Relaxed point defects in MgCdTe2 (R3m)

Each is one defect in a periodic cell, named by the atoms that it adds and removes. Nearby atoms may have rearranged, and its site needn't be the most stable one. Unless it was free, the lattice is the bulk crystal's, which may come from another functional.

One Te vacancy (Cd12Mg12Te23, charge +2), relaxed in r2SCAN+rVV10:
47
Lattice="-9.1694 2.647 -7.4664 -2.2923 -9.2644 -7.4664 -11.4617 1.3235 7.4664" pbc="T T T"
Cd -12.012 -3.655 -11.44
Te -13.758 -5.366 -10.202
Mg -18.294 -5.316 -7.46
Mg -13.753 -5.252 -7.413
Mg -11.528 -1.354 -7.408
Mg -9.225 2.615 -7.444
Mg -9.145 -5.277 -6.737
Te -16.024 -6.626 -6.611
Te -11.483 -6.628 -6.571
Te -6.816 -6.65 -6.554
Te -18.358 -2.655 -6.644
Te -9.169 -2.573 -6.558
Te -11.497 1.303 -6.603
Te -13.806 -2.639 -6.549
Cd -17.773 -2.323 -3.984
Cd -6.88 0.697 -3.971
Cd -16.009 -6.645 -3.824
Cd -11.525 1.288 -3.815
Cd -11.5 -6.641 -3.729
Cd -6.865 -6.645 -3.699
Cd -13.719 -2.653 -3.725
Cd -9.189 -2.621 -3.701
Cd -4.555 -2.626 -3.708
Cd -16.031 1.358 -3.726
Te -9.187 -7.922 -2.771
Te -16.021 -4.029 -2.763
Te -11.454 -3.995 -2.773
Te -6.869 -3.964 -2.82
Te -13.779 -0.015 -2.769
Te -18.373 0.052 -2.766
Te -2.249 -3.938 -2.729
Te -9.234 0.033 -2.734
Te -4.537 0.029 -2.729
Mg -6.887 -3.973 -0.053
Mg -16.045 -3.92 0.006
Mg -11.463 -3.916 0.006
Mg -18.293 -0.021 0.004
Mg -13.759 0.001 0.001
Mg -9.133 -0.017 0.055
Mg -4.641 -0.037 0.057
Te -13.745 -5.3 0.826
Te -18.338 2.661 0.825
Te -6.893 -1.366 0.916
Te -16.027 -1.312 0.93
Te -11.461 -1.294 0.855
Cd -11.465 -1.282 3.643
Te -11.483 1.309 4.713

One Te vacancy (Cd12Mg12Te23, charge -3, atomic moments summing to 0.4 μB), relaxed in r2SCAN+rVV10:
47
Lattice="-9.1694 2.647 -7.4664 -2.2923 -9.2644 -7.4664 -11.4617 1.3235 7.4664" pbc="T T T"
Cd -8.816 -7.127 -10.535
Cd -10.585 -4.069 -10.537
Te -13.575 -5.175 -10.315
Mg -9.338 -5.385 -8.15
Mg -18.417 -5.331 -7.46
Mg -13.771 -5.3 -7.542
Mg -11.442 -1.286 -7.496
Mg -22.827 -5.233 -7.359
Te -6.993 -6.569 -6.706
Te -9.191 -2.765 -6.704
Te -16.053 -6.609 -6.555
Te -11.463 -6.617 -6.623
Te -18.389 -2.674 -6.593
Te -13.774 -2.634 -6.595
Te -11.429 1.348 -6.524
Cd -6.792 -6.674 -3.854
Cd -9.182 -2.548 -3.85
Cd -11.404 -6.591 -3.773
Cd -4.595 -2.65 -3.791
Cd -16.042 -6.583 -3.655
Cd -19.231 -3.162 -3.721
Cd -13.898 -2.68 -3.73
Cd -16.147 1.215 -3.733
Cd -11.355 1.385 -3.65
Te -8.978 0.096 -2.85
Te -9.13 -8.006 -2.813
Te -6.935 -4.002 -2.845
Te -16.271 -3.894 -2.822
Te -11.502 -3.913 -2.817
Te -2.335 -3.945 -2.802
Te -18.384 -0.237 -2.818
Te -13.731 0.013 -2.781
Te -4.586 -0.045 -2.802
Mg -9.19 -0.009 -0.078
Mg -16.01 -4.06 -0.027
Mg -11.535 -4.019 0.004
Mg -6.936 -4.003 -0.041
Mg -13.773 -0.008 0.027
Mg -4.547 0.006 -0.029
Mg -18.4 0.08 -0.023
Te -16.091 -1.348 0.826
Te -11.464 -1.333 0.911
Te -6.881 -1.343 0.868
Te -13.747 -5.276 1.102
Te -18.325 2.652 1.1
Cd -11.428 -1.344 3.811
Te -11.41 1.349 4.736

One Mg vacancy (Cd12Mg11Te24, charge -2), relaxed in r2SCAN+rVV10:
47
Lattice="-9.1694 2.647 -7.4664 -2.2923 -9.2644 -7.4664 -11.4617 1.3235 7.4664" pbc="T T T"
Cd -11.442 -3.937 -11.369
Te -13.72 -5.305 -10.258
Te -9.193 -5.311 -10.245
Mg -13.751 -5.304 -7.476
Mg -9.147 -5.276 -7.461
Mg -18.428 -5.358 -7.4
Mg -16.056 -1.332 -7.441
Mg -11.476 -1.221 -7.412
Te -11.324 1.401 -6.656
Te -16.049 -6.608 -6.562
Te -11.449 -6.614 -6.564
Te -6.862 -6.623 -6.584
Te -18.349 -2.654 -6.573
Te -13.748 -2.656 -6.563
Te -9.166 -2.625 -6.578
Cd -11.466 1.316 -3.897
Cd -6.833 1.316 -3.9
Cd -15.917 -6.709 -3.71
Cd -11.581 -6.692 -3.712
Cd -6.858 -6.638 -3.748
Cd -18.346 -2.658 -3.73
Cd -13.761 -2.672 -3.712
Cd -9.175 -2.625 -3.743
Cd -4.535 -2.626 -3.729
Cd -16.063 1.323 -3.71
Te -9.179 -7.926 -2.759
Te -16.06 -4.006 -2.759
Te -11.45 -3.994 -2.76
Te -6.866 -3.968 -2.774
Te -2.265 -3.987 -2.762
Te -18.368 -0.005 -2.754
Te -13.743 0 -2.767
Te -9.161 0.03 -2.788
Te -4.582 0.021 -2.762
Mg -13.757 -0.001 0.031
Mg -9.173 0.001 -0.006
Mg -15.935 -4.021 0.062
Mg -11.562 -4.016 0.066
Mg -4.5 -0.064 0.054
Mg -18.325 0.123 0.066
Te -13.745 -5.482 0.809
Te -18.496 2.749 0.812
Te -16.058 -1.332 0.893
Te -11.458 -1.33 0.905
Te -6.877 -1.32 0.905
Cd -11.465 -1.181 3.758
Te -11.453 1.321 4.943

One Mg vacancy (Cd12Mg11Te24, charge -1, atomic moments summing to 0.6 μB), relaxed in r2SCAN+rVV10:
47
Lattice="-9.1694 2.647 -7.4664 -2.2923 -9.2644 -7.4664 -11.4617 1.3235 7.4664" pbc="T T T"
Cd -11.438 -3.963 -11.386
Te -13.724 -5.304 -10.263
Te -9.207 -5.319 -10.237
Mg -13.743 -5.291 -7.463
Mg -18.431 -5.363 -7.363
Mg -9.158 -5.283 -7.436
Mg -16.059 -1.336 -7.44
Mg -11.459 -1.25 -7.44
Te -11.334 1.397 -6.708
Te -6.865 -6.618 -6.58
Te -18.354 -2.659 -6.561
Te -13.743 -2.643 -6.567
Te -9.162 -2.631 -6.576
Te -16.036 -6.61 -6.545
Te -11.466 -6.624 -6.516
Cd -11.422 1.342 -3.906
Cd -6.856 1.335 -3.92
Cd -15.979 -6.668 -3.69
Cd -6.864 -6.629 -3.746
Cd -18.355 -2.663 -3.724
Cd -13.76 -2.663 -3.723
Cd -9.169 -2.639 -3.743
Cd -4.537 -2.629 -3.748
Cd -16.055 1.321 -3.723
Cd -11.513 -6.652 -3.648
Te -6.863 -3.968 -2.774
Te -2.278 -4.012 -2.786
Te -13.712 0.019 -2.801
Te -9.16 0.024 -2.799
Te -4.613 0.022 -2.789
Te -9.165 -7.943 -2.728
Te -16.059 -3.986 -2.746
Te -11.46 -3.971 -2.728
Te -18.349 -0.012 -2.747
Mg -13.739 0.009 0.015
Mg -9.157 0.002 0.002
Mg -4.521 -0.034 0.025
Mg -15.938 -4.012 0.075
Mg -11.564 -4.016 0.104
Mg -18.317 0.113 0.073
Te -13.757 -5.519 0.776
Te -18.538 2.756 0.775
Te -16.038 -1.321 0.88
Te -11.451 -1.316 0.921
Te -6.865 -1.324 0.899
Cd -11.461 -1.249 3.776
Te -11.478 1.308 4.912

One interstitial Te atom (Cd12Mg12Te25, charge -2), relaxed in r2SCAN+rVV10:
49
Lattice="-9.1694 2.647 -7.4664 -2.2923 -9.2644 -7.4664 -11.4617 1.3235 7.4664" pbc="T T T"
Mg -11.439 -6.605 -14.882
Cd -11.641 -4.027 -11.307
Te -9.487 -5.478 -10.441
Te -13.809 -5.341 -10.109
Te -6.98 -4.031 -8.454
Mg -4.756 -5.208 -7.508
Mg -6.887 -1.515 -7.51
Mg -13.704 -5.279 -7.355
Mg -9.125 -5.266 -7.442
Mg -16.126 -1.368 -7.42
Mg -11.455 -1.28 -7.408
Mg -18.397 -5.36 -7.347
Te -13.762 -2.602 -6.654
Te -16.025 -6.598 -6.612
Te -11.432 -6.595 -6.474
Te -18.414 -2.689 -6.541
Te -11.428 1.346 -6.536
Te -6.92 -6.838 -6.253
Te -9.378 -2.568 -6.257
Cd -13.518 -2.639 -3.86
Cd -15.917 1.538 -3.86
Cd -16.02 -6.61 -3.792
Cd -7.015 1.193 -3.838
Cd -11.526 -6.647 -3.655
Cd -18.289 -2.626 -3.726
Cd -11.467 1.318 -3.703
Cd -4.365 -2.525 -3.58
Cd -6.89 -6.59 -3.513
Cd -9.141 -2.678 -3.516
Te -15.739 -3.999 -2.979
Te -18.193 0.273 -2.982
Te -13.774 -0.008 -2.812
Te -2.175 -4.059 -2.721
Te -6.746 -3.901 -2.709
Te -4.602 0.138 -2.723
Te -9.208 -7.865 -2.633
Te -11.42 -4.031 -2.639
Te -9.237 -0.03 -2.642
Mg -13.701 0.032 -0.018
Mg -11.549 -3.984 0.116
Mg -9.132 0.042 0.112
Mg -4.548 -0.014 0.057
Te -13.903 -5.253 0.82
Te -6.844 -1.352 0.812
Te -18.378 2.497 0.821
Te -11.436 -1.31 0.856
Te -15.841 -1.208 1.111
Cd -11.429 -1.32 3.675
Te -11.523 1.279 4.736

One interstitial Te atom (Cd12Mg12Te25, charge -1, atomic moments summing to 0.6 μB), relaxed in r2SCAN+rVV10:
49
Lattice="-9.1694 2.647 -7.4664 -2.2923 -9.2644 -7.4664 -11.4617 1.3235 7.4664" pbc="T T T"
Mg -11.462 -6.617 -14.904
Cd -11.616 -3.99 -11.308
Te -9.411 -5.436 -10.46
Te -13.788 -5.331 -10.147
Te -6.918 -3.989 -8.359
Mg -9.179 -5.295 -7.516
Mg -18.38 -5.34 -7.382
Mg -13.71 -5.272 -7.386
Mg -4.669 -5.188 -7.444
Mg -6.827 -1.446 -7.44
Mg -16.071 -1.338 -7.42
Mg -11.43 -1.3 -7.39
Te -16.023 -6.576 -6.605
Te -18.376 -2.667 -6.597
Te -13.742 -2.61 -6.623
Te -11.441 -6.603 -6.511
Te -11.443 1.339 -6.538
Te -6.914 -6.756 -6.29
Te -9.31 -2.604 -6.286
Cd -16.035 -6.633 -3.794
Cd -18.383 -2.681 -3.788
Cd -13.628 -2.625 -3.822
Cd -6.967 1.195 -3.837
Cd -15.963 1.424 -3.827
Cd -11.497 -6.633 -3.691
Cd -11.467 1.315 -3.712
Cd -6.911 -6.615 -3.522
Cd -9.172 -2.688 -3.52
Cd -4.409 -2.552 -3.534
Te -15.877 -3.997 -2.93
Te -18.27 0.153 -2.93
Te -13.766 -0.006 -2.774
Te -9.228 -7.933 -2.676
Te -11.482 -4.019 -2.675
Te -2.189 -4.05 -2.701
Te -6.784 -3.926 -2.711
Te -9.214 -0.018 -2.682
Te -4.598 0.12 -2.704
Mg -13.676 0.05 0.017
Mg -11.523 -3.978 0.085
Mg -9.131 0.031 0.079
Mg -4.551 0.019 0.073
Te -13.854 -5.272 0.823
Te -6.841 -1.329 0.838
Te -18.372 2.552 0.827
Te -11.419 -1.317 0.86
Te -15.812 -1.188 1.154
Cd -11.463 -1.315 3.672
Te -11.501 1.295 4.71

Te in place of one Mg atom (Cd12Mg11Te25, charge +2), relaxed in r2SCAN+rVV10:
48
Lattice="-9.1694 2.647 -7.4664 -2.2923 -9.2644 -7.4664 -11.4617 1.3235 7.4664" pbc="T T T"
Cd -11.464 -4.004 -11.061
Te -13.79 -5.285 -10.224
Te -9.138 -5.274 -10.216
Mg -4.68 -5.258 -7.489
Mg -18.235 -5.212 -7.492
Mg -11.467 -1.426 -7.499
Mg -6.893 -1.418 -7.484
Mg -16.036 -1.312 -7.454
Mg -13.766 -5.287 -7.435
Mg -9.191 -5.294 -7.43
Te -16.048 -6.637 -6.563
Te -11.485 -6.633 -6.59
Te -6.894 -6.607 -6.566
Te -18.317 -2.627 -6.552
Te -13.765 -2.646 -6.583
Te -9.18 -2.648 -6.568
Te -11.646 1.231 -6.501
Cd -16.153 -6.538 -3.763
Cd -11.322 -6.548 -3.795
Cd -9.163 -2.67 -3.752
Cd -4.634 -2.676 -3.763
Cd -13.737 -2.628 -3.778
Cd -16.016 1.323 -3.772
Cd -6.89 -6.599 -3.749
Cd -18.313 -2.634 -3.74
Cd -11.453 1.328 -3.611
Cd -6.909 1.339 -3.598
Te -9.155 -7.965 -2.776
Te -11.475 -3.959 -2.784
Te -6.896 -3.98 -2.764
Te -2.322 -3.961 -2.799
Te -16.021 -3.947 -2.775
Te -18.302 0.007 -2.772
Te -13.761 -0.009 -2.773
Te -9.18 -0.038 -2.758
Te -4.594 -0.029 -2.8
Mg -11.35 -3.927 -0.035
Mg -13.765 -0.006 0.003
Mg -9.171 -0.016 0.029
Mg -4.689 0.067 -0.035
Te -16.044 -1.321 0.891
Te -11.481 -1.319 0.896
Te -6.882 -1.327 0.889
Te -13.729 -5.141 0.968
Te -18.188 2.598 0.967
Cd -11.441 -1.465 3.695
Te -11.454 1.323 4.511
Te -11.469 1.32 7.443

Te in place of one Mg atom (Cd12Mg11Te25, charge +1, atomic moments summing to 0.6 μB), loosely relaxed in r2SCAN+rVV10:
48
Lattice="-9.1694 2.647 -7.4664 -2.2923 -9.2644 -7.4664 -11.4617 1.3235 7.4664" pbc="T T T"
Cd -11.449 -3.961 -11.23
Te -13.753 -5.245 -10.229
Te -9.154 -5.217 -10.203
Te -9.183 2.014 -7.695
Mg -18.233 -5.176 -7.479
Mg -11.508 -1.408 -7.467
Mg -13.764 -5.304 -7.449
Mg -4.567 -5.34 -7.44
Mg -9.175 -5.237 -7.424
Mg -6.846 -1.373 -7.44
Mg -16.043 -1.296 -7.44
Te -16.048 -6.635 -6.585
Te -11.458 -6.608 -6.609
Te -6.892 -6.573 -6.563
Te -13.793 -2.678 -6.57
Te -9.176 -2.593 -6.551
Te -18.326 -2.591 -6.534
Te -11.763 1.198 -6.439
Cd -16.17 -6.498 -3.781
Cd -11.332 -6.511 -3.807
Cd -13.732 -2.631 -3.761
Cd -6.869 -6.588 -3.744
Cd -4.588 -2.664 -3.747
Cd -18.313 -2.587 -3.71
Cd -9.144 -2.629 -3.73
Cd -16.038 1.349 -3.747
Cd -11.48 1.359 -3.591
Cd -6.874 1.393 -3.571
Te -9.157 -7.923 -2.771
Te -6.877 -3.957 -2.754
Te -2.286 -3.957 -2.777
Te -16.032 -3.92 -2.751
Te -11.452 -3.932 -2.766
Te -13.785 -0.002 -2.757
Te -9.172 0.014 -2.761
Te -4.579 -0.015 -2.763
Te -18.341 0.062 -2.749
Mg -11.461 -4.003 0.009
Mg -13.791 -0.019 0.022
Mg -9.195 -0.002 0.024
Mg -4.706 0.091 -0.001
Te -11.49 -1.347 0.835
Te -13.735 -5.355 0.884
Te -16.036 -1.377 0.906
Te -6.913 -1.308 0.905
Te -18.058 2.574 1.041
Cd -11.461 -1.383 3.635
Te -11.465 1.377 4.392

Mg in place of one Te atom (Cd12Mg13Te23, charge +2), relaxed in r2SCAN+rVV10:
48
Lattice="-9.1694 2.647 -7.4664 -2.2923 -9.2644 -7.4664 -11.4617 1.3235 7.4664" pbc="T T T"
Cd -11.397 -3.907 -11.11
Te -13.624 -5.335 -10.225
Mg -18.216 -5.273 -7.584
Mg -16.06 -1.331 -7.456
Mg -13.74 -5.275 -7.425
Mg -11.522 -1.34 -7.425
Mg -9.11 -5.257 -6.939
Te -16.023 -6.601 -6.563
Te -11.435 -6.598 -6.59
Te -6.802 -6.647 -6.566
Te -13.801 -2.649 -6.559
Te -9.161 -2.567 -6.57
Te -11.485 1.312 -6.587
Te -18.384 -2.671 -6.511
Mg -20.623 -3.964 -5.334
Cd -11.504 1.302 -3.781
Cd -6.771 -6.665 -3.708
Cd -16.011 -6.561 -3.741
Cd -11.399 -6.58 -3.73
Cd -4.623 -2.675 -3.69
Cd -13.883 -2.63 -3.738
Cd -9.16 -2.547 -3.71
Cd -16.089 1.2 -3.737
Cd -6.794 1.304 -3.644
Cd -18.861 -2.934 -3.364
Te -9.127 -8.009 -2.866
Te -11.502 -3.903 -2.855
Te -6.928 -4.004 -2.77
Te -16.215 -3.933 -2.753
Te -9.15 0.118 -2.755
Te -2.259 -3.935 -2.742
Te -18.389 -0.151 -2.75
Te -13.757 -0.005 -2.744
Te -4.529 0.009 -2.739
Mg -11.384 -3.86 -0.108
Mg -0.093 -0.044 -0.092
Mg -16.047 -3.909 0.011
Mg -18.288 -0.03 0.013
Mg -13.732 0.023 0.04
Mg -9.147 0.008 0.045
Mg -4.634 -0.038 0.045
Te -13.657 -5.309 0.895
Te -6.904 -1.362 0.908
Te -11.444 -1.295 0.905
Te -18.312 2.74 0.9
Te -16.013 -1.302 0.951
Cd -11.404 -1.324 3.726
Te -11.426 1.343 4.637

Mg in place of one Te atom (Cd12Mg13Te23, charge +4), relaxed in r2SCAN+rVV10:
48
Lattice="-9.1694 2.647 -7.4664 -2.2923 -9.2644 -7.4664 -11.4617 1.3235 7.4664" pbc="T T T"
Cd -11.43 -3.687 -11.294
Te -13.767 -5.28 -10.311
Te -9.136 -5.277 -10.322
Mg -11.443 -6.61 -9.929
Mg -8.496 -4.903 -7.673
Mg -14.404 -4.962 -7.647
Mg -11.509 -1.317 -7.419
Mg -6.867 -1.277 -7.351
Mg -9.236 2.611 -7.408
Mg -18.324 -5.337 -7.338
Mg -4.538 -5.306 -7.349
Mg -16.001 -1.294 -7.308
Te -18.331 -2.641 -6.63
Te -16.074 -6.701 -6.474
Te -6.829 -6.677 -6.518
Te -13.732 -2.645 -6.466
Te -9.199 -2.573 -6.517
Te -11.5 1.305 -6.55
Cd -18.086 -2.507 -3.89
Cd -7.069 -6.421 -3.771
Cd -9.093 -2.925 -3.77
Cd -4.544 -2.626 -3.785
Cd -11.694 1.183 -3.801
Cd -6.61 1.206 -3.834
Cd -16.003 -6.576 -3.673
Cd -13.847 -2.704 -3.657
Cd -16.142 1.272 -3.656
Cd -11.406 -6.586 -2.942
Te -9.159 -0.023 -2.851
Te -9.07 -8.007 -2.675
Te -16.105 -3.999 -2.661
Te -11.472 -3.853 -2.675
Te -2.281 -3.858 -2.701
Te -13.863 -0.063 -2.708
Te -18.387 -0.044 -2.662
Te -4.481 -0.048 -2.7
Te -6.776 -3.918 -2.637
Mg -9.208 -0.72 -0.183
Mg -13.826 -0.039 0.044
Mg -4.606 -0.042 0.047
Mg -11.492 -3.932 0.128
Te -13.736 -5.339 0.897
Te -16.093 -1.348 0.916
Te -18.371 2.686 0.893
Te -11.548 -1.299 0.99
Te -6.868 -1.302 1.001
Cd -11.399 -1.317 3.791
Te -11.472 1.311 4.747

Mg in place of one Te atom (Cd12Mg13Te23, charge +3, atomic moments summing to 0.3 μB), relaxed in r2SCAN+rVV10:
48
Lattice="-9.1694 2.647 -7.4664 -2.2923 -9.2644 -7.4664 -11.4617 1.3235 7.4664" pbc="T T T"
Cd -11.908 -3.683 -11.29
Te -13.728 -5.383 -10.183
Mg -18.193 -5.33 -7.567
Mg -13.724 -5.275 -7.393
Mg -4.621 -5.205 -7.438
Mg -11.526 -1.363 -7.388
Mg -6.819 -1.391 -7.442
Mg -9.097 -5.249 -6.782
Te -16.001 -6.622 -6.567
Te -11.432 -6.601 -6.575
Te -18.374 -2.663 -6.622
Te -11.514 1.295 -6.59
Te -6.785 -6.655 -6.527
Te -13.8 -2.661 -6.538
Te -9.155 -2.543 -6.53
Mg -20.569 -3.928 -5.259
Cd -16.003 -6.621 -3.776
Cd -6.853 0.774 -3.82
Cd -11.535 1.282 -3.807
Cd -6.827 -6.666 -3.681
Cd -11.445 -6.612 -3.74
Cd -4.613 -2.667 -3.659
Cd -18.23 -2.58 -3.727
Cd -13.803 -2.622 -3.726
Cd -9.191 -2.591 -3.683
Cd -16.049 1.271 -3.726
Te -9.169 -7.974 -2.83
Te -11.495 -3.959 -2.832
Te -6.921 -3.997 -2.776
Te -16.075 -4.007 -2.733
Te -2.253 -3.902 -2.702
Te -18.388 0 -2.735
Te -13.774 -0.01 -2.738
Te -4.501 -0.005 -2.705
Te -9.24 0.056 -2.717
Mg -11.424 -3.82 -0.103
Mg -0.124 -0.068 -0.059
Mg -6.812 -3.932 -0.02
Mg -13.737 0.014 0.03
Mg -9.139 0.016 0.072
Mg -4.654 -0.033 0.076
Te -13.654 -5.323 0.89
Te -6.913 -1.355 0.928
Te -11.447 -1.277 0.897
Te -18.317 2.757 0.897
Te -16.005 -1.295 0.978
Cd -11.449 -1.286 3.688
Te -11.442 1.333 4.677

Mg in place of one Te atom (Cd12Mg13Te23, charge -3, atomic moments summing to 0.4 μB), relaxed in r2SCAN+rVV10:
48
Lattice="-9.1694 2.647 -7.4664 -2.2923 -9.2644 -7.4664 -11.4617 1.3235 7.4664" pbc="T T T"
Te -13.594 -5.233 -10.297
Cd -10.531 -4.403 -10.051
Cd -9.081 -6.921 -10.041
Mg -18.351 -5.31 -7.625
Mg -9.194 -5.302 -7.649
Mg -11.431 -1.334 -7.555
Mg -13.758 -5.329 -7.537
Te -18.403 -2.686 -6.674
Te -16.079 -6.608 -6.598
Te -6.855 -6.591 -6.555
Te -13.773 -2.65 -6.633
Te -9.145 -2.631 -6.553
Te -11.494 1.312 -6.593
Te -11.493 -6.632 -6.521
Mg -20.682 -4.003 -5.144
Cd -13.826 -2.658 -3.784
Cd -16.093 1.272 -3.787
Cd -11.563 -6.677 -3.715
Cd -16.208 -6.57 -3.704
Cd -6.752 -6.62 -3.724
Cd -9.111 -2.541 -3.72
Cd -11.388 1.369 -3.702
Cd -4.364 -2.521 -3.622
Cd -19.06 -3.066 -3.072
Te -9.158 -7.952 -2.913
Te -2.296 -4.243 -2.851
Te -11.471 -3.956 -2.915
Te -4.82 0.132 -2.857
Te -16.149 -3.896 -2.804
Te -6.811 -3.934 -2.833
Te -18.323 -0.127 -2.803
Te -13.739 0.011 -2.812
Te -9.038 0.108 -2.834
Mg -11.483 -3.977 -0.16
Mg -6.923 -3.996 -0.068
Mg -9.205 0.019 -0.072
Mg -4.584 0.043 -0.093
Mg -16.006 -3.977 -0.02
Mg -18.326 0.038 -0.018
Mg -13.767 -0.008 -0.01
Te -6.892 -1.334 0.83
Te -13.692 -5.35 0.861
Te -11.47 -1.36 0.868
Te -16.041 -1.321 0.908
Te -18.357 2.732 0.857
Cd -11.501 -1.499 3.761
Te -11.608 1.233 4.578
Mg -11.512 1.298 7.336

Cd in place of one Te atom (Cd13Mg12Te23, charge -2), relaxed in r2SCAN+rVV10:
48
Lattice="-9.1694 2.647 -7.4664 -2.2923 -9.2644 -7.4664 -11.4617 1.3235 7.4664" pbc="T T T"
Cd -8.935 -5.188 -10.914
Te -13.917 -5.261 -10.293
Cd -11.287 -4.055 -10.175
Mg -9.515 -5.497 -8.117
Mg -13.866 -5.322 -7.519
Mg -11.405 -1.269 -7.488
Mg -4.507 -5.402 -7.444
Mg -18.446 -5.302 -7.433
Mg -6.937 -1.196 -7.438
Mg -22.823 -5.228 -7.345
Te -18.204 -2.56 -6.886
Te -7.017 -6.541 -6.8
Te -9.174 -2.807 -6.799
Te -13.713 -2.643 -6.652
Te -11.589 -6.688 -6.618
Te -16.123 -6.635 -6.567
Te -11.414 1.354 -6.54
Cd -6.959 -6.59 -3.974
Cd -9.18 -2.754 -3.974
Cd -18.203 -2.558 -4.006
Cd -4.55 -2.63 -3.945
Cd -11.509 -6.647 -3.777
Cd -13.69 -2.659 -3.808
Cd -16.028 1.387 -3.813
Cd -16.048 -6.585 -3.719
Cd -11.421 1.346 -3.709
Te -6.833 -3.954 -2.963
Te -9.184 -7.907 -2.8
Te -11.442 -4.003 -2.799
Te -15.967 -3.934 -2.793
Te -2.344 -3.863 -2.787
Te -9.237 -0.179 -2.823
Te -4.515 -0.1 -2.792
Te -13.762 -0.001 -2.83
Te -18.272 0.061 -2.789
Cd -6.882 1.486 -2.706
Mg -6.757 -3.899 -0.191
Mg -11.531 -4.052 0.033
Mg -9.256 -0.081 -0.049
Mg -13.781 -0.008 -0.031
Mg -4.509 0.026 -0.027
Te -16.09 -1.345 0.73
Te -6.853 -1.285 0.811
Te -11.526 -1.374 0.901
Te -13.728 -5.302 1.184
Te -18.339 2.687 1.182
Cd -11.442 -1.336 3.75
Te -11.475 1.32 4.757

Cd in place of one Te atom (Cd13Mg12Te23, charge -3, atomic moments summing to 0.5 μB), relaxed in r2SCAN+rVV10:
48
Lattice="-9.1694 2.647 -7.4664 -2.2923 -9.2644 -7.4664 -11.4617 1.3235 7.4664" pbc="T T T"
Te -13.556 -5.241 -10.281
Cd -9.042 -7.013 -10.011
Cd -10.59 -4.319 -10.025
Mg -18.388 -5.294 -7.601
Mg -9.151 -5.277 -7.624
Mg -11.434 -1.32 -7.552
Mg -13.758 -5.337 -7.522
Te -18.372 -2.667 -6.686
Te -16.086 -6.618 -6.627
Te -13.764 -2.653 -6.647
Te -11.475 1.323 -6.603
Te -11.462 -6.617 -6.545
Te -6.853 -6.612 -6.534
Te -9.161 -2.619 -6.535
Cd -20.639 -3.987 -4.928
Cd -13.848 -2.671 -3.799
Cd -16.113 1.257 -3.8
Cd -16.168 -6.591 -3.741
Cd -11.497 -6.637 -3.731
Cd -6.727 -6.637 -3.715
Cd -4.435 -2.559 -3.739
Cd -9.115 -2.517 -3.714
Cd -11.389 1.367 -3.728
Te -9.135 -7.97 -2.904
Te -2.312 -4.153 -2.857
Te -16.213 -3.904 -2.88
Te -11.478 -3.928 -2.898
Te -18.359 -0.181 -2.878
Te -4.754 0.078 -2.862
Te -6.825 -3.942 -2.848
Te -13.744 0.007 -2.837
Te -9.029 0.14 -2.819
Cd -19.114 -3.1 -2.664
Mg -16.027 -4.006 -0.092
Mg -11.489 -4.01 -0.126
Mg -6.917 -3.993 -0.076
Mg -18.361 0.034 -0.091
Mg -9.209 0.018 -0.056
Mg -4.573 0.034 -0.088
Mg -13.779 -0.014 -0.034
Te -13.747 -5.322 0.821
Te -11.481 -1.354 0.847
Te -16.07 -1.336 0.831
Te -6.886 -1.33 0.818
Te -18.36 2.672 0.814
Cd -11.496 -1.448 3.733
Te -11.549 1.271 4.569
Mg -11.47 1.324 7.346
